Relaxed structures from a DFT study of SiH2Cl adsorbed on Mo(111)

They can include metastable forms and reference structures, such as a clean host or a free molecule. Learned potentials proposed many of the starting structures, and made any amorphous part.

A slab (ClH2Mo84Si), relaxed in rev-vdW-DF2 with the first 42 atoms held:
88
Lattice="11.7814 0 0 -5.8907 10.203 0 0 0 25" pbc="T T F"
Mo 9.257 0.486 6
Mo 1.683 1.943 6
Mo 5.891 3.401 6
Mo -1.683 4.859 6
Mo 2.525 6.316 6
Mo 6.732 7.774 6
Mo -0.841 9.231 6
Mo 6.732 0.972 6.909
Mo -0.841 2.429 6.909
Mo 3.366 3.887 6.909
Mo 7.574 5.344 6.909
Mo 0 6.802 6.909
Mo 4.208 8.26 6.909
Mo -3.366 9.717 6.909
Mo 0 0 7.818
Mo 4.208 1.458 7.818
Mo 8.415 2.915 7.818
Mo 0.842 4.373 7.818
Mo 5.049 5.83 7.818
Mo -2.525 7.288 7.818
Mo 1.683 8.745 7.818
Mo 9.257 0.486 8.727
Mo 1.683 1.943 8.727
Mo 5.891 3.401 8.727
Mo -1.683 4.859 8.727
Mo 2.525 6.316 8.727
Mo 6.732 7.774 8.727
Mo -0.841 9.231 8.727
Mo 6.732 0.972 9.636
Mo -0.841 2.429 9.636
Mo 3.366 3.887 9.636
Mo 7.574 5.344 9.636
Mo 0 6.802 9.636
Mo 4.208 8.26 9.636
Mo -3.366 9.717 9.636
Mo 0 0 10.545
Mo 4.208 1.458 10.545
Mo 8.415 2.915 10.545
Mo 0.842 4.373 10.545
Mo 5.049 5.83 10.545
Mo -2.525 7.288 10.545
Mo 1.683 8.745 10.545
Mo 9.257 0.486 11.47
Mo 1.686 1.936 11.469
Mo 5.884 3.402 11.468
Mo -1.686 4.859 11.451
Mo 2.529 6.319 11.466
Mo 6.73 7.777 11.47
Mo -0.838 9.234 11.47
Mo 6.731 0.965 12.402
Mo -0.839 2.419 12.399
Mo 3.367 3.885 12.395
Mo 7.566 5.342 12.396
Mo 0.005 6.802 12.399
Mo 4.205 8.258 12.405
Mo -3.371 9.714 12.404
Mo 0.844 4.37 13.25
Mo -0.006 0.009 13.299
Mo 4.203 1.457 13.299
Mo 8.407 2.916 13.267
Mo 5.049 5.827 13.301
Mo -2.531 7.286 13.271
Mo 1.67 8.739 13.297
Mo -1.683 4.854 14.139
Mo 9.229 0.491 14.288
Mo 1.679 1.969 14.285
Mo 5.9 3.381 14.287
Mo 2.521 6.298 14.276
Mo 6.737 7.79 14.287
Mo -0.874 9.216 14.289
Mo 6.725 0.966 15.031
Mo -0.833 2.421 15.04
Mo 3.348 3.888 15.031
Mo 7.544 5.348 15.035
Mo 0.016 6.794 15.035
Mo 4.199 8.257 15.021
Mo -3.376 9.719 15.032
Mo 4.199 1.454 15.747
Mo 11.758 0.006 15.752
Mo 8.411 2.925 15.823
Mo 5.037 5.828 15.755
Mo -2.537 7.269 15.818
Mo 1.664 8.74 15.752
Mo 0.865 4.369 15.853
Si -1.792 4.872 16.593
H 9.102 3.791 17.431
H -2.221 6.205 17.427
Cl -0.01 4.534 18.175

A slab (ClH2Mo84Si), relaxed in rev-vdW-DF2 with the first 42 atoms held:
88
Lattice="11.7814 0 0 -5.8907 10.203 0 0 0 25" pbc="T T F"
Mo 9.257 0.486 6
Mo 1.683 1.943 6
Mo 5.891 3.401 6
Mo -1.683 4.859 6
Mo 2.525 6.316 6
Mo 6.732 7.774 6
Mo -0.841 9.231 6
Mo 6.732 0.972 6.909
Mo -0.841 2.429 6.909
Mo 3.366 3.887 6.909
Mo 7.574 5.344 6.909
Mo 0 6.802 6.909
Mo 4.208 8.26 6.909
Mo -3.366 9.717 6.909
Mo 0 0 7.818
Mo 4.208 1.458 7.818
Mo 8.415 2.915 7.818
Mo 0.842 4.373 7.818
Mo 5.049 5.83 7.818
Mo -2.525 7.288 7.818
Mo 1.683 8.745 7.818
Mo 9.257 0.486 8.727
Mo 1.683 1.943 8.727
Mo 5.891 3.401 8.727
Mo -1.683 4.859 8.727
Mo 2.525 6.316 8.727
Mo 6.732 7.774 8.727
Mo -0.841 9.231 8.727
Mo 6.732 0.972 9.636
Mo -0.841 2.429 9.636
Mo 3.366 3.887 9.636
Mo 7.574 5.344 9.636
Mo 0 6.802 9.636
Mo 4.208 8.26 9.636
Mo -3.366 9.717 9.636
Mo 0 0 10.545
Mo 4.208 1.458 10.545
Mo 8.415 2.915 10.545
Mo 0.842 4.373 10.545
Mo 5.049 5.83 10.545
Mo -2.525 7.288 10.545
Mo 1.683 8.745 10.545
Mo 9.258 0.485 11.467
Mo 1.683 1.941 11.47
Mo 5.882 3.401 11.463
Mo -1.678 4.86 11.464
Mo 2.522 6.318 11.468
Mo 6.728 7.775 11.471
Mo -0.839 9.232 11.467
Mo 7.57 5.336 12.317
Mo 6.739 0.972 12.398
Mo -0.849 2.426 12.401
Mo 3.362 3.884 12.402
Mo -0.006 6.804 12.395
Mo 4.206 8.253 12.404
Mo -3.363 9.704 12.401
Mo -0.002 0.003 13.3
Mo 4.204 1.449 13.296
Mo 8.403 2.93 13.261
Mo 0.836 4.371 13.295
Mo 5.049 5.827 13.299
Mo -2.543 7.267 13.291
Mo 1.679 8.749 13.297
Mo 5.889 3.373 14.247
Mo -1.693 4.858 14.236
Mo 9.24 0.509 14.281
Mo 1.681 1.938 14.288
Mo 2.523 6.315 14.291
Mo 6.735 7.779 14.264
Mo -0.859 9.221 14.282
Mo 6.751 0.997 15.034
Mo -0.878 2.442 15.027
Mo 3.37 3.885 15.027
Mo 7.553 5.322 14.998
Mo -0.02 6.799 15.03
Mo 4.21 8.26 15.025
Mo -3.361 9.693 15.041
Mo 11.769 0.001 15.742
Mo 4.204 1.443 15.743
Mo 0.841 4.368 15.742
Mo 1.67 8.75 15.742
Mo 5.041 5.819 15.763
Mo -2.442 7.343 15.849
Mo 8.42 2.92 15.857
Si 7.819 5.654 17.384
H -2.758 6.684 17.684
Cl 8.744 3.77 18.252
H 6.97 5.971 18.582
